Relaxed structures: La2Rh2Pd4B

One point defect at a time was put into La2Rh2Pd4B: Rh vacancy; Pd vacancy (13-fold site). The perfect cell has 36 atoms. Its lattice was held, and the atoms relaxed.

La2Rh2Pd4B (P4/mmm), relaxed in r2SCAN:
{"group": "P4/mmm", "cell": {"a": 4.273, "c": 8.344}, "sites": [["B", "1d", 0.5, 0.5, 0.5], ["La", "2g", 0, 0, 0.2496], ["Pd", "2f", 0, 0.5, 0], ["Pd", "2h", 0.5, 0.5, 0.2399], ["Rh", "2e", 0, 0.5, 0.5]]}

La2Rh2Pd4B (P4/mmm), relaxed in PBEsol:
{"group": "P4/mmm", "cell": {"a": 4.236, "c": 8.235}, "sites": [["B", "1d", 0.5, 0.5, 0.5], ["La", "2g", 0, 0, 0.2489], ["Pd", "2f", 0, 0.5, 0], ["Pd", "2h", 0.5, 0.5, 0.2393], ["Rh", "2e", 0, 0.5, 0.5]]}

A neutral Rh vacancy in La2Rh2Pd4B (P4/mmm), 36-atom cell, relaxed in r2SCAN:
{"group": "Immm", "cell": {"a": 8.546, "b": 8.546, "c": 16.687}, "sites": [["B", "4g", 0, 0.2479, 0], ["B", "4h", 0, 0.251, 0.5], ["La", "8m", 0.2434, 0, 0.1206], ["La", "8m", 0.2493, 0, 0.373], ["Pd", "4i", 0, 0, 0.2475], ["Pd", "4j", 0, 0.5, 0.2544], ["Pd", "8k", 0.25, 0.25, 0.25], ["Pd", "8l", 0, 0.2518, 0.3711], ["Pd", "8l", 0, 0.2529, 0.1294], ["Rh", "2b", 0, 0.5, 0.5], ["Rh", "2c", 0, 0, 0.5], ["Rh", "2d", 0, 0.5, 0], ["Rh", "8n", 0.2464, 0.2561, 0]]}

A neutral Rh vacancy in La2Rh2Pd4B (P4/mmm), 36-atom cell, relaxed in PBEsol:
{"group": "Immm", "cell": {"a": 8.473, "b": 8.473, "c": 16.469}, "sites": [["B", "4g", 0, 0.2457, 0], ["B", "4h", 0, 0.2508, 0.5], ["La", "8m", 0.2431, 0, 0.1209], ["La", "8m", 0.2495, 0, 0.3726], ["Pd", "4i", 0, 0, 0.2477], ["Pd", "4j", 0, 0.5, 0.2541], ["Pd", "8k", 0.25, 0.25, 0.25], ["Pd", "8l", 0, 0.2517, 0.3707], ["Pd", "8l", 0, 0.2532, 0.1297], ["Rh", "2b", 0, 0.5, 0.5], ["Rh", "2c", 0, 0, 0.5], ["Rh", "2d", 0, 0.5, 0], ["Rh", "8n", 0.247, 0.2562, 0]]}

A neutral Pd vacancy (13-fold site) in La2Rh2Pd4B (P4/mmm), 36-atom cell, relaxed in r2SCAN:
{"group": "I4mm", "cell": {"a": 8.546, "c": 16.687}, "sites": [["B", "2a", 0, 0, 0.4906], ["B", "2a", 0, 0, 0.9982], ["B", "4b", 0, 0.5, 0.4959], ["La", "8c", 0.242, 0.242, 0.3762], ["La", "8c", 0.2497, 0.2497, 0.6265], ["Pd", "2a", 0, 0, 0.1289], ["Pd", "2a", 0, 0, 0.6285], ["Pd", "2a", 0, 0, 0.871], ["Pd", "4b", 0, 0.5, 0.1281], ["Pd", "4b", 0, 0.5, 0.3676], ["Pd", "8d", 0, 0.2492, 0.7524], ["Pd", "8d", 0, 0.2496, 0.2487], ["Rh", "8d", 0, 0.2472, 0.504], ["Rh", "8d", 0, 0.2515, 0.9997]]}

A neutral Pd vacancy (13-fold site) in La2Rh2Pd4B (P4/mmm), 36-atom cell, relaxed in PBEsol:
{"group": "I4mm", "cell": {"a": 8.473, "c": 16.469}, "sites": [["B", "2a", 0, 0, 0.4891], ["B", "2a", 0, 0, 0.9993], ["B", "4b", 0, 0.5, 0.4968], ["La", "8c", 0.2418, 0.2418, 0.3756], ["La", "8c", 0.2497, 0.2497, 0.6267], ["Pd", "2a", 0, 0, 0.1298], ["Pd", "2a", 0, 0, 0.628], ["Pd", "2a", 0, 0, 0.8711], ["Pd", "4b", 0, 0.5, 0.1289], ["Pd", "4b", 0, 0.5, 0.3677], ["Pd", "8d", 0, 0.249, 0.7522], ["Pd", "8d", 0, 0.2498, 0.2487], ["Rh", "8d", 0, 0.2474, 0.5041], ["Rh", "8d", 0, 0.2513, 0.9991]]}
